Relaxed structures from a DFT study of Zn at the Σ5 (210)[001] symmetric tilt grain boundary in fcc Ir

They can include metastable forms and reference structures, such as a clean host or a free molecule. Learned potentials proposed many of the starting structures, and made any amorphous part.

A periodic cell (Ir149Zn), relaxed in r2SCAN with the first 25 atoms held:
150
Lattice="9.6125 4.2988 0 0 8.5976 0 0 0 26.6006" pbc="T T T"
Ir 0 0.479 1.174
Ir 1.923 4.778 1.174
Ir 5.767 4.778 1.174
Ir 3.845 9.077 1.174
Ir 7.69 9.077 1.174
Ir 0 3.017 1.84
Ir 3.845 3.017 1.84
Ir 1.923 7.316 1.84
Ir 5.767 7.316 1.84
Ir 7.69 11.615 1.84
Ir 0 2.996 24.702
Ir 3.845 2.996 24.702
Ir 1.923 7.295 24.702
Ir 5.767 7.295 24.702
Ir 7.69 11.594 24.702
Ir 0 0.45 25.368
Ir 1.923 4.749 25.368
Ir 5.767 4.749 25.368
Ir 3.845 9.048 25.368
Ir 7.69 9.048 25.368
Ir 1.922 2.208 26.577
Ir 0 6.507 26.577
Ir 3.845 6.507 26.577
Ir 7.69 6.507 26.577
Ir 5.767 10.806 26.577
Ir 1.923 1.299 2.748
Ir -0.001 5.597 2.748
Ir 7.69 5.597 2.748
Ir 5.767 9.897 2.748
Ir 3.845 5.597 2.752
Ir 1.922 3.859 3.641
Ir 5.767 3.858 3.641
Ir 3.844 8.155 3.643
Ir 7.689 8.157 3.642
Ir 9.611 12.456 3.642
Ir 3.845 2.155 4.448
Ir -0.001 2.157 4.451
Ir 1.921 6.456 4.452
Ir 5.767 6.456 4.451
Ir 7.689 10.755 4.452
Ir 3.843 4.729 5.332
Ir 7.689 4.731 5.325
Ir 1.921 9.03 5.326
Ir 5.766 9.03 5.326
Ir 9.611 9.029 5.325
Ir 1.92 3.017 6.224
Ir 5.768 3.017 6.224
Ir -0.001 7.315 6.224
Ir 3.844 7.316 6.231
Ir 7.689 7.315 6.224
Ir 0 1.309 7.006
Ir 1.919 5.607 7.006
Ir 5.768 5.607 7.006
Ir 3.844 9.909 7.008
Ir 7.688 9.907 7.006
Ir 3.844 3.893 7.903
Ir 7.692 3.89 7.917
Ir 1.923 8.187 7.912
Ir 5.764 8.187 7.912
Ir 9.609 8.189 7.917
Ir 1.923 2.169 8.78
Ir 0.002 6.462 8.775
Ir 3.844 6.463 8.788
Ir 7.685 6.462 8.775
Ir 5.764 10.766 8.781
Ir 1.923 4.762 9.593
Ir 5.765 4.762 9.593
Ir 9.608 4.759 9.585
Ir 3.844 9.072 9.607
Ir 7.691 9.058 9.585
Ir 3.843 3.04 10.51
Ir 1.921 7.318 10.496
Ir 5.765 7.318 10.496
Ir 9.607 7.311 10.486
Ir 7.692 11.609 10.486
Ir 1.904 1.292 11.352
Ir 3.843 5.58 11.399
Ir 7.696 5.599 11.39
Ir 5.782 9.89 11.354
Ir 9.603 9.899 11.39
Ir 1.899 3.847 12.076
Ir 5.787 3.847 12.076
Ir 3.843 8.142 12.073
Ir 7.691 8.14 12.066
Ir 9.608 12.438 12.066
Ir 0.012 2.083 13.272
Zn 3.843 2.057 13.272
Ir 1.911 6.4 13.273
Ir 5.776 6.401 13.273
Ir 7.675 10.68 13.274
Ir 1.901 3.827 14.464
Ir 5.788 3.826 14.464
Ir 3.845 8.119 14.467
Ir 7.693 8.118 14.475
Ir 9.609 12.417 14.475
Ir 3.845 5.562 15.143
Ir 1.905 1.275 15.187
Ir 7.697 5.582 15.151
Ir 5.784 9.871 15.186
Ir 9.604 9.88 15.151
Ir 3.844 3.02 16.031
Ir 1.923 7.298 16.044
Ir 5.766 7.298 16.044
Ir 9.608 7.291 16.054
Ir 7.693 11.589 16.055
Ir 1.924 4.739 16.945
Ir 5.766 4.739 16.945
Ir 3.844 9.049 16.931
Ir 9.609 4.736 16.954
Ir 7.693 9.035 16.954
Ir 1.923 2.145 17.76
Ir 0.003 6.439 17.766
Ir 3.845 6.439 17.753
Ir 7.686 6.439 17.765
Ir 5.765 10.743 17.759
Ir 3.845 3.871 18.638
Ir 7.693 3.868 18.624
Ir 1.924 8.165 18.629
Ir 5.765 8.165 18.629
Ir 9.61 8.166 18.624
Ir 0 1.285 19.534
Ir 1.919 5.583 19.533
Ir 5.769 5.583 19.533
Ir 3.844 9.884 19.531
Ir 7.688 9.883 19.533
Ir 1.921 2.992 20.315
Ir 5.769 2.991 20.315
Ir 0 7.29 20.315
Ir 3.845 7.291 20.309
Ir 7.69 7.29 20.315
Ir 3.844 4.704 21.208
Ir 7.689 4.705 21.215
Ir 1.921 9.005 21.214
Ir 5.767 9.005 21.214
Ir 9.611 9.005 21.215
Ir 0 2.132 22.089
Ir 3.845 2.13 22.092
Ir 1.922 6.431 22.089
Ir 5.768 6.431 22.089
Ir 7.69 10.73 22.089
Ir 1.922 3.832 22.898
Ir 5.767 3.832 22.898
Ir -0.001 8.131 22.898
Ir 3.845 8.129 22.896
Ir 7.69 8.131 22.898
Ir 1.923 1.275 23.791
Ir -0.001 5.573 23.791
Ir 3.845 5.572 23.787
Ir 7.69 5.573 23.791
Ir 5.767 9.873 23.79

A periodic cell (Ir149Zn), relaxed in r2SCAN with the first 25 atoms held:
150
Lattice="9.6125 4.2988 0 0 8.5976 0 0 0 26.6006" pbc="T T T"
Ir 0 0.479 1.174
Ir 1.923 4.778 1.174
Ir 5.767 4.778 1.174
Ir 3.845 9.077 1.174
Ir 7.69 9.077 1.174
Ir 0 3.017 1.84
Ir 3.845 3.017 1.84
Ir 1.923 7.316 1.84
Ir 5.767 7.316 1.84
Ir 7.69 11.615 1.84
Ir 0 2.996 24.702
Ir 3.845 2.996 24.702
Ir 1.923 7.295 24.702
Ir 5.767 7.295 24.702
Ir 7.69 11.594 24.702
Ir 0 0.45 25.368
Ir 1.923 4.749 25.368
Ir 5.767 4.749 25.368
Ir 3.845 9.048 25.368
Ir 7.69 9.048 25.368
Ir 1.922 2.208 26.577
Ir 0 6.507 26.577
Ir 3.845 6.507 26.577
Ir 7.69 6.507 26.577
Ir 5.767 10.806 26.577
Ir 1.92 1.302 2.748
Ir -0.001 5.602 2.746
Ir 3.845 5.603 2.749
Ir 7.691 5.602 2.746
Ir 5.77 9.899 2.748
Ir 1.921 3.861 3.644
Ir 5.769 3.861 3.644
Ir 0.002 8.16 3.641
Ir 3.845 8.164 3.649
Ir 7.689 8.16 3.641
Ir 3.845 2.164 4.446
Ir 1.924 6.46 4.454
Ir 5.766 6.46 4.454
Ir 9.608 6.46 4.463
Ir 7.694 10.759 4.463
Ir 0.002 4.736 5.321
Ir 3.844 4.736 5.327
Ir 7.687 4.736 5.321
Ir 1.923 9.035 5.332
Ir 5.765 9.034 5.332
Ir 1.92 3.018 6.233
Ir 5.77 3.018 6.233
Ir 3.845 7.33 6.247
Ir 7.693 7.317 6.221
Ir 9.609 11.616 6.222
Ir 1.923 5.612 7.01
Ir 5.766 5.612 7.01
Ir 9.609 5.604 7.013
Ir 3.845 9.923 7.015
Ir 7.693 9.903 7.013
Ir 3.845 3.879 7.922
Ir 7.696 3.906 7.911
Ir 1.916 8.189 7.914
Ir 5.773 8.188 7.915
Ir 9.606 8.205 7.91
Ir 1.911 2.179 8.789
Ir 0 6.478 8.788
Ir 3.845 6.464 8.786
Ir 7.689 6.478 8.788
Ir 5.778 10.777 8.789
Ir 0.017 0.478 9.59
Ir 1.918 4.776 9.592
Ir 5.771 4.777 9.592
Zn 3.845 9.098 9.563
Ir 7.672 9.075 9.59
Ir 3.844 3.044 10.501
Ir 1.922 7.331 10.499
Ir 5.766 7.331 10.498
Ir 9.61 7.332 10.488
Ir 7.691 11.63 10.488
Ir 1.915 1.315 11.414
Ir 3.844 5.634 11.396
Ir 7.693 5.614 11.402
Ir 5.772 9.912 11.414
Ir 9.608 9.913 11.402
Ir 3.844 8.191 12.033
Ir 1.913 3.864 12.061
Ir 5.776 3.864 12.061
Ir 7.699 8.167 12.068
Ir 9.601 12.466 12.069
Ir 0.002 2.097 13.281
Ir 3.845 2.1 13.253
Ir 1.909 6.381 13.286
Ir 5.781 6.382 13.286
Ir 7.688 10.695 13.282
Ir 1.923 3.82 14.472
Ir 5.768 3.82 14.472
Ir 3.845 8.121 14.45
Ir 7.692 8.108 14.473
Ir 9.611 12.407 14.473
Ir 1.923 1.281 15.129
Ir 3.845 5.583 15.133
Ir 7.694 5.577 15.138
Ir 5.768 9.879 15.129
Ir 9.609 9.876 15.138
Ir 0.003 2.998 16.049
Ir 3.845 3.002 16.045
Ir 1.924 7.296 16.04
Ir 5.766 7.295 16.04
Ir 7.688 11.596 16.049
Ir 0.002 0.439 16.939
Ir 1.922 4.738 16.942
Ir 5.768 4.738 16.942
Ir 3.845 9.029 16.922
Ir 7.688 9.036 16.94
Ir 1.925 2.138 17.748
Ir 3.845 6.437 17.748
Ir 5.765 10.735 17.748
Ir 0.001 6.439 17.751
Ir 7.689 6.439 17.75
Ir 0.001 3.864 18.624
Ir 3.845 3.864 18.625
Ir 7.69 3.865 18.624
Ir 1.925 8.164 18.623
Ir 5.766 8.164 18.623
Ir 1.922 5.58 19.528
Ir 5.767 5.58 19.528
Ir 9.611 5.58 19.526
Ir 3.845 9.878 19.525
Ir 7.69 9.878 19.526
Ir 1.923 2.988 20.306
Ir 5.768 2.988 20.306
Ir 0.001 7.288 20.306
Ir 3.846 7.288 20.306
Ir 7.69 7.288 20.306
Ir -0.001 4.705 21.212
Ir 3.845 4.705 21.211
Ir 7.69 4.706 21.212
Ir 1.922 9.004 21.21
Ir 5.767 9.004 21.21
Ir 0 2.131 22.086
Ir 3.845 2.131 22.087
Ir 1.923 6.43 22.086
Ir 5.767 6.43 22.086
Ir 7.69 10.729 22.085
Ir 1.922 3.831 22.893
Ir 5.767 3.831 22.893
Ir 0 8.13 22.894
Ir 3.845 8.13 22.893
Ir 7.69 8.13 22.894
Ir 1.922 1.275 23.789
Ir 0 5.574 23.79
Ir 3.845 5.574 23.789
Ir 7.689 5.574 23.79
Ir 5.768 9.873 23.789

A periodic cell (Ir149Zn), relaxed in r2SCAN with the first 25 atoms held:
150
Lattice="9.6125 4.2988 0 0 8.5976 0 0 0 26.6006" pbc="T T T"
Ir 0 0.479 1.174
Ir 1.923 4.778 1.174
Ir 5.767 4.778 1.174
Ir 3.845 9.077 1.174
Ir 7.69 9.077 1.174
Ir 0 3.017 1.84
Ir 3.845 3.017 1.84
Ir 1.923 7.316 1.84
Ir 5.767 7.316 1.84
Ir 7.69 11.615 1.84
Ir 0 2.996 24.702
Ir 3.845 2.996 24.702
Ir 1.923 7.295 24.702
Ir 5.767 7.295 24.702
Ir 7.69 11.594 24.702
Ir 0 0.45 25.368
Ir 1.923 4.749 25.368
Ir 5.767 4.749 25.368
Ir 3.845 9.048 25.368
Ir 7.69 9.048 25.368
Ir 1.922 2.208 26.577
Ir 0 6.507 26.577
Ir 3.845 6.507 26.577
Ir 7.69 6.507 26.577
Ir 5.767 10.806 26.577
Ir 1.922 1.298 2.75
Ir 0 5.597 2.749
Ir 3.845 5.598 2.749
Ir 7.689 5.598 2.749
Ir 5.768 9.896 2.75
Ir 1.922 3.856 3.646
Ir 5.767 3.857 3.646
Ir -0.001 8.155 3.645
Ir 3.845 8.155 3.646
Ir 7.689 8.155 3.646
Ir -0.001 2.155 4.455
Ir 3.844 2.155 4.454
Ir 1.922 6.454 4.454
Ir 5.767 6.454 4.454
Ir 7.69 10.753 4.455
Ir 3.844 4.728 5.329
Ir 7.689 4.729 5.328
Ir 1.922 9.027 5.329
Ir 5.766 9.028 5.33
Ir 9.611 9.028 5.328
Ir 1.922 3.011 6.233
Ir 5.767 3.012 6.233
Ir 0 7.312 6.232
Ir 3.845 7.311 6.234
Ir 7.689 7.312 6.233
Ir 1.922 5.603 7.011
Ir 5.766 5.603 7.011
Ir 9.611 5.602 7.013
Ir 3.844 9.9 7.013
Ir 7.69 9.901 7.013
Ir 0 3.885 7.916
Ir 3.845 3.884 7.916
Ir 7.689 3.885 7.916
Ir 1.924 8.185 7.917
Ir 5.765 8.185 7.918
Ir 1.924 2.159 8.792
Ir 0 6.46 8.789
Ir 3.844 6.458 8.792
Ir 7.688 6.46 8.79
Ir 5.764 10.756 8.792
Ir 0.001 0.46 9.598
Ir 1.921 4.759 9.595
Ir 5.767 4.759 9.595
Ir 3.844 9.05 9.616
Ir 7.687 9.057 9.598
Ir 0.001 3.015 10.49
Ir 3.844 3.019 10.495
Ir 1.923 7.313 10.499
Ir 5.765 7.313 10.499
Ir 7.687 11.613 10.491
Ir 1.921 1.297 11.411
Ir 3.844 5.599 11.407
Ir 7.691 5.593 11.403
Ir 5.766 9.895 11.411
Ir 9.608 9.892 11.403
Ir 1.921 3.84 12.067
Ir 5.767 3.839 12.067
Ir 3.844 8.139 12.088
Ir 7.691 8.128 12.066
Ir 9.609 12.427 12.066
Ir 0.001 2.097 13.262
Ir 3.845 2.098 13.291
Ir 1.909 6.384 13.259
Ir 5.78 6.384 13.26
Ir 7.688 10.696 13.261
Ir 1.913 3.844 14.478
Ir 5.777 3.844 14.477
Ir 7.7 8.147 14.471
Ir 3.845 8.171 14.506
Ir 9.603 12.446 14.471
Ir 1.916 1.299 15.127
Ir 3.845 5.618 15.145
Ir 7.694 5.598 15.138
Ir 5.774 9.896 15.127
Ir 9.608 9.897 15.139
Ir 3.845 3.026 16.038
Ir 1.922 7.312 16.041
Ir 5.767 7.313 16.042
Ir 9.611 7.314 16.052
Ir 7.691 11.613 16.052
Ir 0.017 0.457 16.948
Ir 1.918 4.755 16.946
Ir 5.771 4.755 16.945
Ir 7.672 9.054 16.948
Zn 3.845 9.078 16.975
Ir 1.912 2.157 17.75
Ir 3.844 6.442 17.754
Ir 0.001 6.457 17.752
Ir 7.689 6.457 17.753
Ir 5.778 10.756 17.75
Ir 3.845 3.858 18.619
Ir 7.696 3.885 18.63
Ir 1.917 8.168 18.626
Ir 5.773 8.167 18.626
Ir 9.606 8.184 18.631
Ir 1.923 5.589 19.529
Ir 5.766 5.588 19.528
Ir 9.609 5.581 19.526
Ir 3.845 9.9 19.525
Ir 7.692 9.88 19.526
Ir 1.92 2.994 20.306
Ir 5.771 2.994 20.306
Ir 3.845 7.306 20.293
Ir 7.694 7.293 20.318
Ir 9.609 11.592 20.318
Ir 0.002 4.712 21.218
Ir 3.845 4.713 21.212
Ir 7.687 4.712 21.219
Ir 1.923 9.012 21.208
Ir 5.765 9.011 21.208
Ir 3.845 2.14 22.095
Ir 1.924 6.436 22.086
Ir 5.766 6.436 22.086
Ir 9.608 6.436 22.077
Ir 7.694 10.735 22.077
Ir 1.921 3.836 22.895
Ir 5.769 3.836 22.895
Ir 0.002 8.135 22.898
Ir 3.845 8.139 22.891
Ir 7.689 8.135 22.898
Ir 1.92 1.278 23.791
Ir 3.845 5.579 23.79
Ir 7.69 5.578 23.793
Ir 5.77 9.876 23.791
Ir 9.611 9.877 23.793

A periodic cell (Ir149Zn), relaxed in r2SCAN with the first 25 atoms held:
150
Lattice="9.6125 4.2988 0 0 8.5976 0 0 0 26.6006" pbc="T T T"
Ir 0 0.479 1.174
Ir 1.923 4.778 1.174
Ir 5.767 4.778 1.174
Ir 3.845 9.077 1.174
Ir 7.69 9.077 1.174
Ir 0 3.017 1.84
Ir 3.845 3.017 1.84
Ir 1.923 7.316 1.84
Ir 5.767 7.316 1.84
Ir 7.69 11.615 1.84
Ir 0 2.996 24.702
Ir 3.845 2.996 24.702
Ir 1.923 7.295 24.702
Ir 5.767 7.295 24.702
Ir 7.69 11.594 24.702
Ir 0 0.45 25.368
Ir 1.923 4.749 25.368
Ir 5.767 4.749 25.368
Ir 3.845 9.048 25.368
Ir 7.69 9.048 25.368
Ir 1.922 2.208 26.577
Ir 0 6.507 26.577
Ir 3.845 6.507 26.577
Ir 7.69 6.507 26.577
Ir 5.767 10.806 26.577
Ir 1.922 1.303 2.748
Ir 0 5.601 2.749
Ir 3.845 5.6 2.749
Ir 7.69 5.601 2.749
Ir 5.767 9.899 2.749
Ir 1.922 3.862 3.646
Ir 5.768 3.861 3.645
Ir 0 8.16 3.645
Ir 3.845 8.16 3.646
Ir 7.69 8.16 3.645
Ir 0 2.161 4.453
Ir 3.844 2.161 4.452
Ir 1.922 6.46 4.453
Ir 5.767 6.46 4.453
Ir 7.69 10.759 4.453
Ir -0.001 4.737 5.327
Ir 3.844 4.737 5.327
Ir 7.689 4.737 5.328
Ir 1.922 9.036 5.327
Ir 5.767 9.036 5.328
Ir 1.922 3.023 6.232
Ir 5.768 3.024 6.232
Ir 0 7.322 6.232
Ir 3.844 7.322 6.232
Ir 7.689 7.322 6.232
Ir -0.001 1.318 7.008
Ir 1.922 5.614 7.01
Ir 5.767 5.614 7.008
Ir 3.844 9.915 7.009
Ir 7.69 9.913 7.008
Ir 0 3.899 7.915
Ir 3.845 3.899 7.915
Ir 7.691 3.899 7.914
Ir 1.922 8.198 7.916
Ir 5.766 8.199 7.914
Ir 1.922 2.178 8.792
Ir 0 6.475 8.79
Ir 3.843 6.475 8.791
Ir 7.688 6.477 8.79
Ir 5.768 10.776 8.79
Ir 1.922 4.775 9.597
Ir 5.765 4.778 9.594
Ir 9.61 4.776 9.592
Ir 3.846 9.075 9.593
Ir 7.691 9.076 9.594
Ir 3.846 3.03 10.498
Ir 1.922 7.336 10.491
Ir 5.759 7.333 10.495
Ir 9.61 7.328 10.498
Ir 7.697 11.632 10.495
Ir 1.922 1.317 11.419
Ir 0.004 5.616 11.409
Ir 3.838 5.617 11.409
Ir 7.677 5.607 11.4
Ir 5.778 9.906 11.399
Ir 1.921 3.855 12.076
Ir 5.775 3.864 12.066
Ir 0.015 8.176 12.072
Ir 3.828 8.176 12.072
Ir 7.681 8.162 12.066
Ir 3.906 2.11 13.25
Ir 9.551 6.409 13.248
Ir 1.922 6.416 13.286
Ir 5.767 6.384 13.277
Ir 7.691 10.683 13.277
Ir 1.923 3.838 14.476
Ir 5.769 3.809 14.478
Ir 3.897 8.09 14.479
Ir 7.691 8.108 14.478
Ir 9.563 12.388 14.48
Zn 1.923 1.246 14.946
Ir 3.852 5.57 15.137
Ir 7.703 5.571 15.139
Ir 5.756 9.869 15.139
Ir 9.607 9.869 15.138
Ir 0.017 2.979 16.04
Ir 3.829 2.98 16.041
Ir 1.924 7.289 16.03
Ir 5.779 7.289 16.065
Ir 7.679 11.588 16.065
Ir 0.005 0.433 16.939
Ir 1.923 4.718 16.941
Ir 5.765 4.729 16.943
Ir 3.841 9.032 16.939
Ir 7.693 9.028 16.944
Ir 0.002 6.428 17.747
Ir 3.844 6.428 17.747
Ir 1.923 2.132 17.753
Ir 7.69 6.423 17.757
Ir 5.769 10.722 17.757
Ir 0.002 3.852 18.628
Ir 3.845 3.852 18.628
Ir 7.691 3.859 18.633
Ir 1.923 8.162 18.613
Ir 5.768 8.158 18.633
Ir 0.003 1.278 19.524
Ir 1.922 5.575 19.531
Ir 5.765 5.575 19.534
Ir 3.841 9.876 19.524
Ir 7.693 9.874 19.534
Ir 1.923 2.991 20.324
Ir 5.772 2.986 20.3
Ir 0.003 7.285 20.305
Ir 3.844 7.285 20.305
Ir 7.687 7.285 20.3
Ir 3.848 4.705 21.215
Ir 7.691 4.705 21.216
Ir 1.922 9.004 21.21
Ir 5.767 9.003 21.216
Ir 9.609 9.004 21.216
Ir 3.847 2.129 22.092
Ir 1.923 6.43 22.087
Ir 5.768 6.428 22.089
Ir 9.611 6.428 22.092
Ir 7.69 10.727 22.089
Ir 1.923 3.828 22.888
Ir 5.768 3.829 22.895
Ir 0 8.13 22.894
Ir 3.845 8.13 22.893
Ir 7.69 8.129 22.895
Ir 1.922 1.273 23.793
Ir 0 5.574 23.792
Ir 3.845 5.574 23.792
Ir 7.689 5.573 23.791
Ir 5.768 9.873 23.791

A periodic cell (Ir149Zn), relaxed in r2SCAN with the first 25 atoms held:
150
Lattice="9.6125 4.2988 0 0 8.5976 0 0 0 26.6006" pbc="T T T"
Ir 0 0.479 1.174
Ir 1.923 4.778 1.174
Ir 5.767 4.778 1.174
Ir 3.845 9.077 1.174
Ir 7.69 9.077 1.174
Ir 0 3.017 1.84
Ir 3.845 3.017 1.84
Ir 1.923 7.316 1.84
Ir 5.767 7.316 1.84
Ir 7.69 11.615 1.84
Ir 0 2.996 24.702
Ir 3.845 2.996 24.702
Ir 1.923 7.295 24.702
Ir 5.767 7.295 24.702
Ir 7.69 11.594 24.702
Ir 0 0.45 25.368
Ir 1.923 4.749 25.368
Ir 5.767 4.749 25.368
Ir 3.845 9.048 25.368
Ir 7.69 9.048 25.368
Ir 1.922 2.208 26.577
Ir 0 6.507 26.577
Ir 3.845 6.507 26.577
Ir 7.69 6.507 26.577
Ir 5.767 10.806 26.577
Ir 1.922 1.296 2.746
Ir 0 5.598 2.747
Ir 3.845 5.598 2.747
Ir 7.689 5.598 2.747
Ir 5.768 9.897 2.748
Ir 5.767 3.855 3.644
Ir 0 8.155 3.645
Ir 3.845 8.155 3.646
Ir 7.689 8.154 3.644
Ir 1.922 3.853 3.651
Ir 3.846 2.153 4.448
Ir 9.61 6.452 4.449
Ir 1.922 6.454 4.454
Ir 5.767 6.453 4.451
Ir 7.689 10.751 4.451
Ir 3.847 4.729 5.325
Ir 7.689 4.729 5.323
Ir 1.921 9.028 5.331
Ir 5.766 9.027 5.324
Ir 9.608 9.028 5.324
Ir 1.922 3.015 6.215
Ir 5.771 3.01 6.239
Ir 0.001 7.309 6.234
Ir 3.843 7.31 6.234
Ir 7.686 7.309 6.239
Ir 0.002 1.302 7.014
Ir 1.921 5.598 7.007
Ir 5.764 5.598 7.005
Ir 3.84 9.899 7.014
Ir 7.691 9.897 7.006
Ir 0.001 3.874 7.913
Ir 3.843 3.874 7.913
Ir 7.69 3.881 7.908
Ir 1.922 8.183 7.928
Ir 5.766 8.18 7.908
Ir 1.921 2.154 8.787
Ir 7.688 6.445 8.782
Ir 0.001 6.45 8.793
Ir 3.842 6.45 8.793
Ir 5.767 10.744 8.783
Ir 0.003 0.455 9.599
Ir 1.921 4.74 9.596
Ir 5.763 4.751 9.594
Ir 7.691 9.05 9.594
Ir 3.839 9.053 9.599
Ir 0.014 2.998 10.499
Ir 3.828 2.999 10.498
Ir 1.922 7.308 10.509
Ir 5.779 7.307 10.473
Ir 7.677 11.606 10.473
Ir 3.849 5.585 11.404
Ir 7.7 5.587 11.4
Ir 5.754 9.885 11.401
Ir 9.605 9.885 11.402
Zn 1.921 1.263 11.592
Ir 5.766 3.828 12.061
Ir 1.921 3.858 12.064
Ir 3.897 8.108 12.059
Ir 7.689 8.127 12.062
Ir 9.559 12.408 12.059
Ir 3.905 2.105 13.295
Ir 1.922 6.413 13.256
Ir 5.764 6.384 13.267
Ir 9.55 6.405 13.293
Ir 7.691 10.684 13.268
Ir 1.922 3.831 14.463
Ir 5.777 3.843 14.473
Ir 7.681 8.141 14.474
Ir 0.015 8.155 14.468
Ir 3.829 8.155 14.468
Ir 1.922 1.299 15.122
Ir 0.006 5.598 15.132
Ir 3.839 5.598 15.131
Ir 7.678 5.59 15.141
Ir 5.779 9.888 15.141
Ir 3.847 3.01 16.042
Ir 1.922 7.316 16.048
Ir 5.759 7.314 16.046
Ir 9.61 7.309 16.042
Ir 7.697 11.613 16.046
Ir 1.922 4.752 16.94
Ir 5.764 4.755 16.945
Ir 9.611 4.753 16.946
Ir 3.846 9.052 16.946
Ir 7.691 9.053 16.945
Ir 1.922 2.155 17.748
Ir 0 6.451 17.75
Ir 3.843 6.452 17.75
Ir 7.688 6.454 17.751
Ir 5.768 10.753 17.75
Ir 0 3.876 18.625
Ir 3.845 3.877 18.625
Ir 7.691 3.877 18.627
Ir 1.923 8.176 18.624
Ir 5.766 8.176 18.627
Ir -0.001 1.293 19.53
Ir 1.921 5.589 19.528
Ir 5.766 5.59 19.531
Ir 3.844 9.891 19.53
Ir 7.689 9.889 19.53
Ir 1.923 2.998 20.307
Ir 5.768 2.999 20.307
Ir 0.001 7.297 20.307
Ir 3.845 7.297 20.307
Ir 7.69 7.298 20.307
Ir -0.001 4.713 21.213
Ir 3.844 4.713 21.214
Ir 7.689 4.713 21.212
Ir 1.922 9.012 21.212
Ir 5.767 9.011 21.212
Ir 0 2.136 22.088
Ir 3.845 2.136 22.088
Ir 1.922 6.435 22.087
Ir 5.767 6.435 22.088
Ir 7.69 10.734 22.088
Ir 1.922 3.836 22.893
Ir 5.768 3.835 22.894
Ir 0 8.135 22.893
Ir 3.845 8.134 22.894
Ir 7.69 8.134 22.894
Ir 1.922 1.278 23.791
Ir 0 5.576 23.79
Ir 3.845 5.576 23.79
Ir 7.69 5.577 23.79
Ir 5.767 9.875 23.79

A periodic cell (Ir149Zn), relaxed in r2SCAN with the first 25 atoms held:
150
Lattice="9.6125 4.2988 0 0 8.5976 0 0 0 26.6006" pbc="T T T"
Ir 0 0.479 1.174
Ir 1.923 4.778 1.174
Ir 5.767 4.778 1.174
Ir 3.845 9.077 1.174
Ir 7.69 9.077 1.174
Ir 0 3.017 1.84
Ir 3.845 3.017 1.84
Ir 1.923 7.316 1.84
Ir 5.767 7.316 1.84
Ir 7.69 11.615 1.84
Ir 0 2.996 24.702
Ir 3.845 2.996 24.702
Ir 1.923 7.295 24.702
Ir 5.767 7.295 24.702
Ir 7.69 11.594 24.702
Ir 0 0.45 25.368
Ir 1.923 4.749 25.368
Ir 5.767 4.749 25.368
Ir 3.845 9.048 25.368
Ir 7.69 9.048 25.368
Ir 1.922 2.208 26.577
Ir 0 6.507 26.577
Ir 3.845 6.507 26.577
Ir 7.69 6.507 26.577
Ir 5.767 10.806 26.577
Ir 7.69 5.602 2.749
Ir 5.767 9.901 2.749
Ir 1.922 1.3 2.751
Ir 0.001 5.601 2.753
Ir 3.844 5.601 2.753
Ir 1.922 3.859 3.642
Ir 5.768 3.864 3.648
Ir 0 8.161 3.645
Ir 3.845 8.161 3.645
Ir 7.689 8.163 3.647
Ir 0 2.164 4.457
Ir 3.844 2.163 4.457
Ir 1.922 6.458 4.467
Ir 5.767 6.46 4.457
Ir 7.69 10.759 4.457
Ir 3.847 4.738 5.333
Ir 7.691 4.738 5.329
Ir 1.922 9.039 5.33
Ir 5.766 9.037 5.328
Ir 9.61 9.037 5.334
Ir 1.922 3.028 6.24
Ir 5.764 3.027 6.228
Ir 0 7.322 6.234
Ir 3.845 7.321 6.234
Ir 7.693 7.326 6.228
Ir 0.002 1.318 7.014
Ir 1.922 5.616 7.021
Ir 5.775 5.621 7.024
Ir 3.842 9.916 7.014
Ir 7.682 9.92 7.024
Ir 0.005 3.9 7.93
Ir 3.84 3.899 7.93
Ir 7.694 3.902 7.911
Ir 1.922 8.201 7.919
Ir 5.764 8.2 7.911
Ir 1.922 2.19 8.819
Ir 3.847 6.476 8.798
Ir 7.689 6.475 8.777
Ir 5.768 10.774 8.777
Ir 9.61 10.773 8.798
Ir 0.002 0.484 9.599
Ir 1.922 4.785 9.606
Ir 5.77 4.77 9.601
Ir 3.842 9.082 9.599
Ir 7.686 9.07 9.601
Ir 3.846 3.027 10.522
Ir 1.922 7.313 10.517
Ir 5.778 7.348 10.484
Ir 9.611 7.326 10.523
Ir 7.679 11.647 10.483
Ir 1.923 1.288 11.374
Ir 3.893 5.637 11.385
Ir 7.69 5.621 11.413
Ir 5.766 9.919 11.413
Ir 9.563 9.935 11.386
Zn 1.922 3.925 12.033
Ir 5.76 3.866 12.069
Ir 3.856 8.169 12.07
Ir 7.697 8.165 12.07
Ir 9.6 12.468 12.07
Ir 3.853 2.083 13.31
Ir 1.922 6.381 13.271
Ir 5.78 6.388 13.296
Ir 9.606 6.382 13.309
Ir 7.677 10.687 13.295
Ir 1.923 3.796 14.437
Ir 5.772 3.814 14.473
Ir 0 8.11 14.473
Ir 3.847 8.11 14.473
Ir 7.687 8.113 14.473
Ir 1.923 1.276 15.12
Ir 0.009 5.571 15.109
Ir 3.837 5.571 15.108
Ir 7.689 5.573 15.14
Ir 5.77 9.871 15.14
Ir 0.007 2.987 16.022
Ir 3.839 2.986 16.021
Ir 1.923 7.283 16.044
Ir 5.769 7.291 16.047
Ir 7.689 11.59 16.046
Ir 0.003 0.431 16.942
Ir 1.923 4.728 16.925
Ir 5.769 4.732 16.939
Ir 3.843 9.029 16.942
Ir 7.689 9.031 16.939
Ir 1.923 2.135 17.744
Ir 3.847 6.428 17.74
Ir 7.694 6.433 17.748
Ir 5.763 10.733 17.748
Ir 9.611 10.727 17.74
Ir 0 3.858 18.619
Ir 3.846 3.858 18.618
Ir 7.691 3.858 18.624
Ir 1.923 8.157 18.622
Ir 5.768 8.157 18.624
Ir 0 1.276 19.525
Ir 1.922 5.571 19.509
Ir 5.768 5.574 19.525
Ir 3.844 9.874 19.524
Ir 7.689 9.873 19.525
Ir 1.923 2.984 20.302
Ir 5.767 2.985 20.304
Ir 0.001 7.282 20.302
Ir 3.846 7.282 20.302
Ir 7.692 7.284 20.304
Ir 0.001 4.702 21.209
Ir 3.844 4.702 21.208
Ir 7.69 4.702 21.21
Ir 1.922 8.999 21.208
Ir 5.767 9 21.21
Ir 0.001 2.128 22.085
Ir 3.845 2.128 22.085
Ir 1.923 6.425 22.08
Ir 5.769 6.426 22.085
Ir 7.689 10.726 22.085
Ir 1.922 3.829 22.891
Ir 5.767 3.829 22.892
Ir 0.001 8.128 22.891
Ir 3.844 8.127 22.891
Ir 7.69 8.128 22.893
Ir 1.922 1.272 23.787
Ir 0 5.572 23.787
Ir 3.845 5.571 23.786
Ir 7.69 5.573 23.789
Ir 5.767 9.872 23.789
